Relaxed structures from a DFT study of an adlayer of NH2 on Al-terminated θ-CuAl2(001)

They can include metastable forms and reference structures, such as a clean host or a free molecule. Learned potentials proposed many of the starting structures, and made any amorphous part.

A slab (Al64Cu24H2N), relaxed in rev-vdW-DF2 with the first 48 atoms held:
91
Lattice="12.0884 0 0 0 12.0884 0 0 0 25" pbc="T T F"
Al 3.979 0.957 6
Al 10.023 0.957 6
Al 0.957 2.065 6
Al 7.001 2.065 6
Al 5.088 3.979 6
Al 11.132 3.979 6
Al 2.065 5.088 6
Al 8.11 5.088 6
Al 3.979 7.001 6
Al 10.023 7.001 6
Al 0.957 8.11 6
Al 7.001 8.11 6
Al 5.088 10.023 6
Al 11.132 10.023 6
Al 2.065 11.132 6
Al 8.11 11.132 6
Cu 0 0 7.218
Cu 6.044 0 7.218
Cu 3.022 3.022 7.218
Cu 9.066 3.022 7.218
Cu 0 6.044 7.218
Cu 6.044 6.044 7.218
Cu 3.022 9.066 7.218
Cu 9.066 9.066 7.218
Al 2.065 0.957 8.435
Al 8.11 0.957 8.435
Al 5.088 2.065 8.435
Al 11.132 2.065 8.435
Al 0.957 3.979 8.435
Al 7.001 3.979 8.435
Al 3.979 5.088 8.435
Al 10.023 5.088 8.435
Al 2.065 7.001 8.435
Al 8.11 7.001 8.435
Al 5.088 8.11 8.435
Al 11.132 8.11 8.435
Al 0.957 10.023 8.435
Al 7.001 10.023 8.435
Al 3.979 11.132 8.435
Al 10.023 11.132 8.435
Cu 0 0 9.653
Cu 6.044 0 9.653
Cu 3.022 3.022 9.653
Cu 9.066 3.022 9.653
Cu 0 6.044 9.653
Cu 6.044 6.044 9.653
Cu 3.022 9.066 9.653
Cu 9.066 9.066 9.653
Al 3.985 0.934 10.809
Al 10.001 0.934 10.759
Al 6.996 2.084 10.821
Al 5.092 3.961 10.821
Al 2.087 5.11 10.759
Al 8.103 5.11 10.809
Al 3.967 6.989 10.823
Al 10 7.007 10.809
Al 0.939 8.114 10.821
Al 6.988 8.122 10.803
Al 5.1 10.01 10.803
Al 11.15 10.018 10.821
Al 2.088 11.125 10.809
Al 8.121 11.143 10.823
Al 0.942 2.08 10.859
Al 11.146 3.964 10.859
Cu 0.038 0.008 12.135
Cu 6.075 0.002 12.12
Cu 3.014 2.984 12.135
Cu 9.074 3.06 12.135
Cu 6.013 6.042 12.12
Cu 12.05 6.036 12.135
Cu 3.02 9.035 12.12
Cu 9.068 9.097 12.12
Al 2.246 0.777 13.027
Al 9.843 5.268 13.026
Al 8.159 0.954 13.104
Al 11.048 1.982 13.077
Al 5.133 2.082 13.105
Al 6.955 3.963 13.106
Al 1.041 4.063 13.077
Al 3.929 5.091 13.104
Al 2.068 6.951 13.104
Al 5.115 8.137 13.098
Al 11.148 8.155 13.106
Al 0.94 9.977 13.105
Al 6.973 9.995 13.098
Al 10.02 11.181 13.104
Al 8.005 7.105 13.174
Al 4.083 11.027 13.174
N 0 3.023 14.4
H 0.586 2.438 15.009
H 11.501 3.611 15.007

A slab (Al64Cu24H2N), relaxed in rev-vdW-DF2 with the first 48 atoms held:
91
Lattice="12.0884 0 0 0 12.0884 0 0 0 25" pbc="T T F"
Al 3.979 0.957 6
Al 10.023 0.957 6
Al 0.957 2.065 6
Al 7.001 2.065 6
Al 5.088 3.979 6
Al 11.132 3.979 6
Al 2.065 5.088 6
Al 8.11 5.088 6
Al 3.979 7.001 6
Al 10.023 7.001 6
Al 0.957 8.11 6
Al 7.001 8.11 6
Al 5.088 10.023 6
Al 11.132 10.023 6
Al 2.065 11.132 6
Al 8.11 11.132 6
Cu 0 0 7.218
Cu 6.044 0 7.218
Cu 3.022 3.022 7.218
Cu 9.066 3.022 7.218
Cu 0 6.044 7.218
Cu 6.044 6.044 7.218
Cu 3.022 9.066 7.218
Cu 9.066 9.066 7.218
Al 2.065 0.957 8.435
Al 8.11 0.957 8.435
Al 5.088 2.065 8.435
Al 11.132 2.065 8.435
Al 0.957 3.979 8.435
Al 7.001 3.979 8.435
Al 3.979 5.088 8.435
Al 10.023 5.088 8.435
Al 2.065 7.001 8.435
Al 8.11 7.001 8.435
Al 5.088 8.11 8.435
Al 11.132 8.11 8.435
Al 0.957 10.023 8.435
Al 7.001 10.023 8.435
Al 3.979 11.132 8.435
Al 10.023 11.132 8.435
Cu 0 0 9.653
Cu 6.044 0 9.653
Cu 3.022 3.022 9.653
Cu 9.066 3.022 9.653
Cu 0 6.044 9.653
Cu 6.044 6.044 9.653
Cu 3.022 9.066 9.653
Cu 9.066 9.066 9.653
Al 10.021 0.949 10.845
Al 3.955 0.959 10.8
Al 7 2.059 10.833
Al 5.099 3.954 10.82
Al 11.156 3.967 10.779
Al 2.083 5.101 10.796
Al 8.137 5.068 10.83
Al 3.978 6.996 10.816
Al 10.012 6.978 10.815
Al 0.963 8.137 10.808
Al 6.99 8.111 10.83
Al 11.141 10 10.789
Al 8.109 11.14 10.818
Al 2.074 11.157 10.782
Al 0.942 2.046 10.914
Al 5.089 10.024 10.851
Cu 6.07 6.019 12.134
Cu 0.006 6.122 12.092
Cu 9.053 9.027 12.123
Cu 3.041 9.1 12.13
Cu 12.053 12.06 12.052
Cu 2.97 2.989 12.175
Cu 9.118 2.968 12.17
Cu 5.991 12.084 12.151
Al 0.879 4.07 13.035
Al 8.124 0.882 13.118
Al 5.087 2.099 13.119
Al 6.991 3.912 13.109
Al 3.953 5.104 13.098
Al 8.244 6.848 13.073
Al 2.127 6.989 13.086
Al 5.127 8.12 13.114
Al 11.191 8.204 13.083
Al 6.969 9.987 13.116
Al 0.969 10.061 13.116
Al 9.983 11.111 13.084
Al 3.745 11.352 13.064
Al 10.151 4.992 13.185
Al 11.212 2.033 13.281
Al 1.791 1.041 13.429
N 0.326 1.418 14.778
H 0.044 0.537 15.232
H 0.504 2.107 15.518

A slab (Al64Cu24H8N4), relaxed in rev-vdW-DF2 with the first 48 atoms held:
100
Lattice="12.0884 0 0 0 12.0884 0 0 0 25" pbc="T T F"
Al 3.979 0.957 6
Al 10.023 0.957 6
Al 0.957 2.065 6
Al 7.001 2.065 6
Al 5.088 3.979 6
Al 11.132 3.979 6
Al 2.065 5.088 6
Al 8.11 5.088 6
Al 3.979 7.001 6
Al 10.023 7.001 6
Al 0.957 8.11 6
Al 7.001 8.11 6
Al 5.088 10.023 6
Al 11.132 10.023 6
Al 2.065 11.132 6
Al 8.11 11.132 6
Cu 0 0 7.218
Cu 6.044 0 7.218
Cu 3.022 3.022 7.218
Cu 9.066 3.022 7.218
Cu 0 6.044 7.218
Cu 6.044 6.044 7.218
Cu 3.022 9.066 7.218
Cu 9.066 9.066 7.218
Al 2.065 0.957 8.435
Al 8.11 0.957 8.435
Al 5.088 2.065 8.435
Al 11.132 2.065 8.435
Al 0.957 3.979 8.435
Al 7.001 3.979 8.435
Al 3.979 5.088 8.435
Al 10.023 5.088 8.435
Al 2.065 7.001 8.435
Al 8.11 7.001 8.435
Al 5.088 8.11 8.435
Al 11.132 8.11 8.435
Al 0.957 10.023 8.435
Al 7.001 10.023 8.435
Al 3.979 11.132 8.435
Al 10.023 11.132 8.435
Cu 0 0 9.653
Cu 6.044 0 9.653
Cu 3.022 3.022 9.653
Cu 9.066 3.022 9.653
Cu 0 6.044 9.653
Cu 6.044 6.044 9.653
Cu 3.022 9.066 9.653
Cu 9.066 9.066 9.653
Al 0.952 2.082 10.75
Al 3.967 0.965 10.834
Al 10.011 0.965 10.834
Al 6.997 2.082 10.751
Al 5.128 3.982 10.803
Al 11.171 3.982 10.803
Al 2.106 5.085 10.803
Al 8.149 5.085 10.803
Al 3.975 6.985 10.751
Al 10.019 6.985 10.751
Al 0.945 8.102 10.833
Al 6.989 8.102 10.834
Al 5.098 9.966 10.78
Al 11.142 9.966 10.78
Al 2.076 11.189 10.78
Al 8.12 11.189 10.78
Cu 3.079 3.02 12.118
Cu 9.123 3.019 12.118
Cu 0.056 6.048 12.118
Cu 6.101 6.048 12.118
Cu 2.984 9.08 12.163
Cu 9.028 9.08 12.164
Cu 6.006 12.076 12.164
Cu 12.05 12.075 12.163
Al 0.804 9.915 12.925
Al 6.847 9.916 12.925
Al 3.825 11.239 12.925
Al 9.869 11.24 12.925
Al 5.234 2.228 13.016
Al 11.278 2.226 13.015
Al 2.212 6.84 13.015
Al 8.257 6.84 13.015
Al 1.805 1.24 13.183
Al 7.847 1.242 13.186
Al 1.081 4.05 13.17
Al 7.126 4.051 13.171
Al 4.104 5.017 13.171
Al 10.148 5.016 13.171
Al 4.826 7.825 13.185
Al 10.871 7.827 13.184
N 2.902 0.145 14.393
N 8.945 0.145 14.393
N 5.924 8.921 14.394
N 11.969 8.922 14.394
H 3.55 0.699 14.97
H 9.593 0.699 14.97
H 0.528 8.368 14.971
H 6.572 8.367 14.97
H 5.383 9.532 15.018
H 11.427 9.534 15.017
H 2.36 11.623 15.017
H 8.403 11.623 15.017

A slab (Al64Cu24H8N4), relaxed in rev-vdW-DF2 with the first 48 atoms held:
100
Lattice="12.0884 0 0 0 12.0884 0 0 0 25" pbc="T T F"
Al 3.979 0.957 6
Al 10.023 0.957 6
Al 0.957 2.065 6
Al 7.001 2.065 6
Al 5.088 3.979 6
Al 11.132 3.979 6
Al 2.065 5.088 6
Al 8.11 5.088 6
Al 3.979 7.001 6
Al 10.023 7.001 6
Al 0.957 8.11 6
Al 7.001 8.11 6
Al 5.088 10.023 6
Al 11.132 10.023 6
Al 2.065 11.132 6
Al 8.11 11.132 6
Cu 0 0 7.218
Cu 6.044 0 7.218
Cu 3.022 3.022 7.218
Cu 9.066 3.022 7.218
Cu 0 6.044 7.218
Cu 6.044 6.044 7.218
Cu 3.022 9.066 7.218
Cu 9.066 9.066 7.218
Al 2.065 0.957 8.435
Al 8.11 0.957 8.435
Al 5.088 2.065 8.435
Al 11.132 2.065 8.435
Al 0.957 3.979 8.435
Al 7.001 3.979 8.435
Al 3.979 5.088 8.435
Al 10.023 5.088 8.435
Al 2.065 7.001 8.435
Al 8.11 7.001 8.435
Al 5.088 8.11 8.435
Al 11.132 8.11 8.435
Al 0.957 10.023 8.435
Al 7.001 10.023 8.435
Al 3.979 11.132 8.435
Al 10.023 11.132 8.435
Cu 0 0 9.653
Cu 6.044 0 9.653
Cu 3.022 3.022 9.653
Cu 9.066 3.022 9.653
Cu 0 6.044 9.653
Cu 6.044 6.044 9.653
Cu 3.022 9.066 9.653
Cu 9.066 9.066 9.653
Al 6.969 2.087 10.747
Al 11.188 9.994 10.744
Al 3.986 0.919 10.789
Al 9.988 0.937 10.827
Al 0.958 2.086 10.806
Al 5.07 3.955 10.79
Al 11.181 3.989 10.779
Al 2.068 5.077 10.768
Al 8.104 5.124 10.838
Al 10.003 7.025 10.831
Al 6.989 8.103 10.756
Al 5.099 9.988 10.775
Al 2.078 11.134 10.784
Al 3.955 6.98 10.92
Al 0.99 8.091 10.866
Al 8.127 11.134 10.87
Cu 0.002 0.079 12.144
Cu 2.99 2.936 12.096
Cu 3.027 9.059 12.054
Cu 6.074 12.037 12.116
Cu 9.099 3.076 12.178
Cu 5.988 6.014 12.162
Cu 0.011 6.108 12.205
Cu 9.022 9.068 12.16
Al 11.311 2.293 12.922
Al 9.903 5.277 12.937
Al 2.239 0.759 13.007
Al 6.841 3.81 13.012
Al 11.254 8.319 13.04
Al 6.751 9.83 13.014
Al 10.114 11.076 13.047
Al 8.034 1.058 13.057
Al 3.99 4.921 13.098
Al 1.048 10.132 13.15
Al 5.026 1.936 13.151
Al 7.736 7.268 13.244
Al 4.077 10.991 13.181
Al 1.361 4.374 13.29
Al 2.181 7.033 13.288
Al 4.868 7.97 13.414
N 0.227 3.2 14.398
N 8.902 6.191 14.408
N 9.05 12.084 14.383
N 3.42 7.609 14.777
H 9.623 0.563 15.018
H 0.77 2.528 14.957
H 11.697 3.714 15.039
H 8.389 5.53 15.007
H 9.52 6.754 15.007
H 8.447 11.48 14.956
H 3.161 8.499 15.229
H 3.583 6.913 15.514

A slab (Al64Cu24H8N4), relaxed in rev-vdW-DF2 with the first 48 atoms held:
100
Lattice="12.0884 0 0 0 12.0884 0 0 0 25" pbc="T T F"
Al 3.979 0.957 6
Al 10.023 0.957 6
Al 0.957 2.065 6
Al 7.001 2.065 6
Al 5.088 3.979 6
Al 11.132 3.979 6
Al 2.065 5.088 6
Al 8.11 5.088 6
Al 3.979 7.001 6
Al 10.023 7.001 6
Al 0.957 8.11 6
Al 7.001 8.11 6
Al 5.088 10.023 6
Al 11.132 10.023 6
Al 2.065 11.132 6
Al 8.11 11.132 6
Cu 0 0 7.218
Cu 6.044 0 7.218
Cu 3.022 3.022 7.218
Cu 9.066 3.022 7.218
Cu 0 6.044 7.218
Cu 6.044 6.044 7.218
Cu 3.022 9.066 7.218
Cu 9.066 9.066 7.218
Al 2.065 0.957 8.435
Al 8.11 0.957 8.435
Al 5.088 2.065 8.435
Al 11.132 2.065 8.435
Al 0.957 3.979 8.435
Al 7.001 3.979 8.435
Al 3.979 5.088 8.435
Al 10.023 5.088 8.435
Al 2.065 7.001 8.435
Al 8.11 7.001 8.435
Al 5.088 8.11 8.435
Al 11.132 8.11 8.435
Al 0.957 10.023 8.435
Al 7.001 10.023 8.435
Al 3.979 11.132 8.435
Al 10.023 11.132 8.435
Cu 0 0 9.653
Cu 6.044 0 9.653
Cu 3.022 3.022 9.653
Cu 9.066 3.022 9.653
Cu 0 6.044 9.653
Cu 6.044 6.044 9.653
Cu 3.022 9.066 9.653
Cu 9.066 9.066 9.653
Al 3.978 0.926 10.749
Al 2.067 5.118 10.748
Al 6.97 8.111 10.749
Al 11.162 10.021 10.748
Al 10.013 0.915 10.781
Al 0.971 2.102 10.828
Al 6.959 2.076 10.78
Al 5.073 3.943 10.828
Al 11.173 3.969 10.781
Al 8.12 5.13 10.78
Al 3.961 6.998 10.807
Al 9.987 7.015 10.828
Al 0.954 8.127 10.807
Al 5.091 10.005 10.807
Al 2.083 11.135 10.807
Al 8.146 11.117 10.828
Cu 0.032 0.07 12.141
Cu 3.022 3.022 12.139
Cu 6.013 5.974 12.141
Cu 12.018 6.076 12.141
Cu 3.022 9.066 12.112
Cu 9.066 9.066 12.139
Cu 6.114 12.057 12.141
Cu 9.066 3.022 12.181
Al 8.264 0.836 12.924
Al 11.253 2.221 12.924
Al 6.879 3.823 12.925
Al 9.866 5.21 12.925
Al 2.221 0.81 13.011
Al 3.823 5.235 13.011
Al 11.279 8.266 13.01
Al 6.853 9.867 13.011
Al 4.843 1.752 13.184
Al 1.201 4.293 13.184
Al 1.966 7.099 13.183
Al 7.795 7.245 13.185
Al 4.989 8.011 13.184
Al 1.055 10.122 13.183
Al 10.336 10.888 13.183
Al 4.077 11.034 13.183
N 5.902 2.885 14.395
N 0.142 3.161 14.393
N 8.929 6.187 14.395
N 9.204 11.947 14.393
H 9.729 0.473 15.027
H 6.516 2.36 15.029
H 0.712 2.518 14.959
H 5.332 3.528 14.96
H 11.615 3.685 15.027
H 8.406 5.572 15.03
H 9.573 6.758 14.959
H 8.561 11.377 14.959

A slab (Al64Cu24H8N4), relaxed in rev-vdW-DF2 with the first 48 atoms held:
100
Lattice="12.0884 0 0 0 12.0884 0 0 0 25" pbc="T T F"
Al 3.979 0.957 6
Al 10.023 0.957 6
Al 0.957 2.065 6
Al 7.001 2.065 6
Al 5.088 3.979 6
Al 11.132 3.979 6
Al 2.065 5.088 6
Al 8.11 5.088 6
Al 3.979 7.001 6
Al 10.023 7.001 6
Al 0.957 8.11 6
Al 7.001 8.11 6
Al 5.088 10.023 6
Al 11.132 10.023 6
Al 2.065 11.132 6
Al 8.11 11.132 6
Cu 0 0 7.218
Cu 6.044 0 7.218
Cu 3.022 3.022 7.218
Cu 9.066 3.022 7.218
Cu 0 6.044 7.218
Cu 6.044 6.044 7.218
Cu 3.022 9.066 7.218
Cu 9.066 9.066 7.218
Al 2.065 0.957 8.435
Al 8.11 0.957 8.435
Al 5.088 2.065 8.435
Al 11.132 2.065 8.435
Al 0.957 3.979 8.435
Al 7.001 3.979 8.435
Al 3.979 5.088 8.435
Al 10.023 5.088 8.435
Al 2.065 7.001 8.435
Al 8.11 7.001 8.435
Al 5.088 8.11 8.435
Al 11.132 8.11 8.435
Al 0.957 10.023 8.435
Al 7.001 10.023 8.435
Al 3.979 11.132 8.435
Al 10.023 11.132 8.435
Cu 0 0 9.653
Cu 6.044 0 9.653
Cu 3.022 3.022 9.653
Cu 9.066 3.022 9.653
Cu 0 6.044 9.653
Cu 6.044 6.044 9.653
Cu 3.022 9.066 9.653
Cu 9.066 9.066 9.653
Al 2.102 5.106 10.748
Al 5.114 9.993 10.745
Al 3.995 0.944 10.843
Al 10.002 0.937 10.751
Al 0.914 2.111 10.803
Al 7.001 2.104 10.794
Al 5.103 3.993 10.812
Al 8.134 5.128 10.754
Al 3.985 7.002 10.83
Al 0.919 8.093 10.804
Al 7.014 8.121 10.84
Al 11.132 10.003 10.797
Al 2.118 11.14 10.794
Al 8.102 11.166 10.799
Al 11.145 4 10.86
Al 10.025 7.069 10.903
Cu 6.033 0.059 12.123
Cu 9.088 3.02 12.085
Cu 6.05 6.087 12.129
Cu 9.051 9.121 12.092
Cu 3.04 2.969 12.15
Cu 12.015 6.099 12.22
Cu 2.974 9.032 12.15
Cu 0.02 12.053 12.161
Al 2.178 0.81 12.93
Al 0.778 9.829 12.891
Al 11.072 1.987 13.045
Al 5.309 2.288 13.021
Al 9.795 5.166 12.965
Al 2.176 6.822 13.026
Al 9.882 11.267 13.024
Al 8.071 1.048 13.148
Al 1.057 4.07 13.059
Al 5.109 8.146 13.114
Al 6.969 10.063 13.074
Al 7.167 4.159 13.222
Al 4.049 5.011 13.168
Al 4.235 10.858 13.167
Al 7.962 7.141 13.315
Al 10.612 7.844 13.533
N 12.072 3.053 14.383
N 11.971 8.964 14.43
N 3.168 11.966 14.391
H 11.459 3.658 14.946
N 9.108 7.657 14.877
H 3.737 0.523 14.956
H 0.549 2.489 15.03
H 0.547 8.396 14.974
H 2.562 11.434 15.026
H 11.552 9.652 15.071
H 8.854 8.552 15.321
H 9.188 6.944 15.611

A slab (Al64Cu24H16N8), relaxed in rev-vdW-DF2 with the first 48 atoms held:
112
Lattice="12.0884 0 0 0 12.0884 0 0 0 25" pbc="T T F"
Al 3.979 0.957 6
Al 10.023 0.957 6
Al 0.957 2.065 6
Al 7.001 2.065 6
Al 5.088 3.979 6
Al 11.132 3.979 6
Al 2.065 5.088 6
Al 8.11 5.088 6
Al 3.979 7.001 6
Al 10.023 7.001 6
Al 0.957 8.11 6
Al 7.001 8.11 6
Al 5.088 10.023 6
Al 11.132 10.023 6
Al 2.065 11.132 6
Al 8.11 11.132 6
Cu 0 0 7.218
Cu 6.044 0 7.218
Cu 3.022 3.022 7.218
Cu 9.066 3.022 7.218
Cu 0 6.044 7.218
Cu 6.044 6.044 7.218
Cu 3.022 9.066 7.218
Cu 9.066 9.066 7.218
Al 2.065 0.957 8.435
Al 8.11 0.957 8.435
Al 5.088 2.065 8.435
Al 11.132 2.065 8.435
Al 0.957 3.979 8.435
Al 7.001 3.979 8.435
Al 3.979 5.088 8.435
Al 10.023 5.088 8.435
Al 2.065 7.001 8.435
Al 8.11 7.001 8.435
Al 5.088 8.11 8.435
Al 11.132 8.11 8.435
Al 0.957 10.023 8.435
Al 7.001 10.023 8.435
Al 3.979 11.132 8.435
Al 10.023 11.132 8.435
Cu 0 0 9.653
Cu 6.044 0 9.653
Cu 3.022 3.022 9.653
Cu 9.066 3.022 9.653
Cu 0 6.044 9.653
Cu 6.044 6.044 9.653
Cu 3.022 9.066 9.653
Cu 9.066 9.066 9.653
Al 11.198 3.943 10.707
Al 2.095 5.11 10.736
Al 6.923 8.144 10.724
Al 10.003 0.936 10.783
Al 0.988 2.095 10.787
Al 6.95 2.088 10.767
Al 5.068 3.969 10.799
Al 8.15 5.13 10.782
Al 11.184 10.017 10.757
Al 2.057 11.143 10.781
Al 8.178 11.129 10.77
Al 4.029 0.95 10.885
Al 10.061 7.033 10.882
Al 3.97 7.062 10.907
Al 5.057 10.027 10.851
Al 1.006 8.102 10.969
Cu 12.036 0.105 12.06
Cu 0.006 6.042 12.079
Cu 6.096 12.041 12.102
Cu 3.068 2.974 12.167
Cu 9.028 2.984 12.181
Cu 5.971 6.086 12.218
Cu 3.006 9.081 12.173
Cu 9.142 9.052 12.185
Al 8.249 0.759 12.912
Al 11.275 2.277 12.893
Al 6.82 3.845 12.864
Al 10.047 5.059 12.929
Al 3.785 5.181 12.949
Al 8.086 6.983 12.935
Al 6.924 9.847 12.865
Al 2.062 0.87 12.962
Al 11.373 8.252 13.149
Al 1.287 4.357 13.247
Al 3.923 11.13 13.19
Al 1.122 10.367 13.271
Al 10.461 10.819 13.272
Al 4.824 1.617 13.452
Al 4.69 7.867 13.522
Al 1.904 7.163 13.635
N 5.936 2.948 14.395
N 0.202 3.157 14.389
N 9.079 6.026 14.365
N 6.039 9.024 14.433
N 9.265 11.933 14.383
N 4.555 0.109 14.797
N 0.248 7.565 14.76
H 0.773 2.477 14.914
H 5.359 3.614 14.93
H 9.77 0.524 14.967
H 6.616 2.529 15.043
H 8.499 5.426 14.962
H 9.64 6.643 14.965
N 3.352 7.625 14.979
H 6.698 8.474 15
H 8.659 11.378 15
H 11.674 3.634 15.06
H 12.019 6.667 15.149
H 5.589 9.697 15.069
H 5.461 11.969 15.233
H 3.851 0.228 15.538
H 0.348 8.242 15.527
H 3.169 8.509 15.478
H 3.513 6.894 15.682

A slab (Al64Cu24H16N8), relaxed in rev-vdW-DF2 with the first 48 atoms held:
112
Lattice="12.0884 0 0 0 12.0884 0 0 0 25" pbc="T T F"
Al 3.979 0.957 6
Al 10.023 0.957 6
Al 0.957 2.065 6
Al 7.001 2.065 6
Al 5.088 3.979 6
Al 11.132 3.979 6
Al 2.065 5.088 6
Al 8.11 5.088 6
Al 3.979 7.001 6
Al 10.023 7.001 6
Al 0.957 8.11 6
Al 7.001 8.11 6
Al 5.088 10.023 6
Al 11.132 10.023 6
Al 2.065 11.132 6
Al 8.11 11.132 6
Cu 0 0 7.218
Cu 6.044 0 7.218
Cu 3.022 3.022 7.218
Cu 9.066 3.022 7.218
Cu 0 6.044 7.218
Cu 6.044 6.044 7.218
Cu 3.022 9.066 7.218
Cu 9.066 9.066 7.218
Al 2.065 0.957 8.435
Al 8.11 0.957 8.435
Al 5.088 2.065 8.435
Al 11.132 2.065 8.435
Al 0.957 3.979 8.435
Al 7.001 3.979 8.435
Al 3.979 5.088 8.435
Al 10.023 5.088 8.435
Al 2.065 7.001 8.435
Al 8.11 7.001 8.435
Al 5.088 8.11 8.435
Al 11.132 8.11 8.435
Al 0.957 10.023 8.435
Al 7.001 10.023 8.435
Al 3.979 11.132 8.435
Al 10.023 11.132 8.435
Cu 0 0 9.653
Cu 6.044 0 9.653
Cu 3.022 3.022 9.653
Cu 9.066 3.022 9.653
Cu 0 6.044 9.653
Cu 6.044 6.044 9.653
Cu 3.022 9.066 9.653
Cu 9.066 9.066 9.653
Al 3.921 0.924 10.729
Al 8.196 5.118 10.718
Al 11.173 9.993 10.719
Al 6.96 2.109 10.787
Al 11.157 3.977 10.761
Al 2.07 5.106 10.751
Al 6.973 8.088 10.791
Al 5.114 9.973 10.756
Al 8.195 11.145 10.783
Al 2.055 11.157 10.786
Al 10.059 0.959 10.855
Al 0.96 2.067 10.891
Al 5.044 4.016 10.869
Al 10.051 7.005 10.856
Al 3.961 7.053 10.884
Al 0.998 8.083 10.937
Cu 12.084 6.094 12.034
Cu 0.001 0.045 12.063
Cu 3.003 9.11 12.132
Cu 2.976 2.97 12.172
Cu 9.099 2.992 12.193
Cu 9.062 8.966 12.193
Cu 6.076 12.057 12.156
Cu 5.936 6.112 12.254
Al 8.252 0.79 12.916
Al 5.073 2.04 12.944
Al 6.997 4.003 12.921
Al 8.221 6.749 12.933
Al 6.867 9.843 12.856
Al 3.88 11.258 12.878
Al 3.655 5.222 12.97
Al 0.877 10.075 12.99
Al 11.278 2.195 13.152
Al 1.09 4.278 13.234
Al 11.232 8.124 13.207
Al 10.336 10.802 13.183
Al 10.46 4.772 13.269
Al 1.746 1.229 13.435
Al 4.607 7.882 13.528
Al 1.812 7.218 13.647
N 2.974 0.023 14.422
N 6.013 3.052 14.356
N 9.256 5.854 14.414
N 5.992 9.006 14.406
N 9.212 11.906 14.382
N 0.247 1.557 14.749
N 0.15 7.48 14.82
H 5.399 3.663 14.909
H 6.656 8.431 14.941
H 3.614 0.534 15.045
H 9.72 0.458 15.006
H 6.597 2.494 14.987
H 8.658 5.271 15.014
H 9.724 6.538 15.026
N 3.26 7.69 14.988
H 8.579 11.342 14.964
H 2.46 11.423 14.994
H 5.591 9.697 15.054
H 12.085 0.648 15.169
H 12.024 6.553 15.22
H 0.369 2.251 15.498
H 3.089 8.577 15.486
H 0.242 8.153 15.592
H 3.41 6.959 15.694

A slab (Al64Cu24H16N8), relaxed in rev-vdW-DF2 with the first 48 atoms held:
112
Lattice="12.0884 0 0 0 12.0884 0 0 0 25" pbc="T T F"
Al 3.979 0.957 6
Al 10.023 0.957 6
Al 0.957 2.065 6
Al 7.001 2.065 6
Al 5.088 3.979 6
Al 11.132 3.979 6
Al 2.065 5.088 6
Al 8.11 5.088 6
Al 3.979 7.001 6
Al 10.023 7.001 6
Al 0.957 8.11 6
Al 7.001 8.11 6
Al 5.088 10.023 6
Al 11.132 10.023 6
Al 2.065 11.132 6
Al 8.11 11.132 6
Cu 0 0 7.218
Cu 6.044 0 7.218
Cu 3.022 3.022 7.218
Cu 9.066 3.022 7.218
Cu 0 6.044 7.218
Cu 6.044 6.044 7.218
Cu 3.022 9.066 7.218
Cu 9.066 9.066 7.218
Al 2.065 0.957 8.435
Al 8.11 0.957 8.435
Al 5.088 2.065 8.435
Al 11.132 2.065 8.435
Al 0.957 3.979 8.435
Al 7.001 3.979 8.435
Al 3.979 5.088 8.435
Al 10.023 5.088 8.435
Al 2.065 7.001 8.435
Al 8.11 7.001 8.435
Al 5.088 8.11 8.435
Al 11.132 8.11 8.435
Al 0.957 10.023 8.435
Al 7.001 10.023 8.435
Al 3.979 11.132 8.435
Al 10.023 11.132 8.435
Cu 0 0 9.653
Cu 6.044 0 9.653
Cu 3.022 3.022 9.653
Cu 9.066 3.022 9.653
Cu 0 6.044 9.653
Cu 6.044 6.044 9.653
Cu 3.022 9.066 9.653
Cu 9.066 9.066 9.653
Al 3.913 0.912 10.717
Al 8.195 5.149 10.708
Al 6.943 8.113 10.746
Al 10.057 0.964 10.841
Al 0.944 2.092 10.772
Al 6.952 2.112 10.76
Al 5.077 4.02 10.839
Al 2.058 5.109 10.777
Al 0.951 8.126 10.795
Al 5.101 9.999 10.772
Al 2.018 11.165 10.805
Al 8.17 11.163 10.763
Al 11.125 4.003 10.936
Al 3.957 7.046 10.883
Al 10.07 7.024 10.87
Al 11.088 10.037 10.906
Cu 3.071 2.981 12.057
Cu 9.058 3.019 12.094
Cu 9.027 9.038 12.098
Cu 3.056 9.125 12.072
Cu 12.016 0.009 12.238
Cu 5.966 6.113 12.221
Cu 6.057 12.029 12.168
Cu 12.029 6.038 12.264
Al 8.244 0.818 12.861
Al 5.113 2.031 12.916
Al 7.026 4.013 12.92
Al 8.196 6.859 12.884
Al 6.86 9.81 12.873
Al 3.812 11.308 12.899
Al 3.736 5.174 12.961
Al 0.954 9.946 12.974
Al 11.247 2.19 13.16
Al 1.201 4.098 13.217
Al 11.181 8.145 13.219
Al 1.741 1.361 13.278
Al 1.874 7.228 13.33
Al 10.263 4.735 13.47
Al 4.572 7.833 13.518
Al 10.265 10.709 13.469
N 6.031 3.05 14.341
N 2.846 0.157 14.394
N 9.094 6.002 14.45
N 5.92 8.977 14.412
N 9.098 12.003 14.411
N 10.605 3.234 14.772
N 10.525 9.21 14.822
H 5.404 3.654 14.889
N 3.094 7.627 14.883
H 2.267 11.597 14.949
H 9.65 0.545 15.008
H 3.484 0.643 15.038
H 6.594 2.479 14.981
H 9.643 6.648 15.033
H 6.558 8.42 14.995
H 5.495 9.692 15.018
H 8.396 11.551 15.011
H 8.412 5.542 15.069
H 9.71 2.952 15.196
H 9.62 8.972 15.255
H 2.855 8.502 15.375
H 11.305 3.354 15.515
H 3.169 6.872 15.575
H 11.223 9.339 15.567
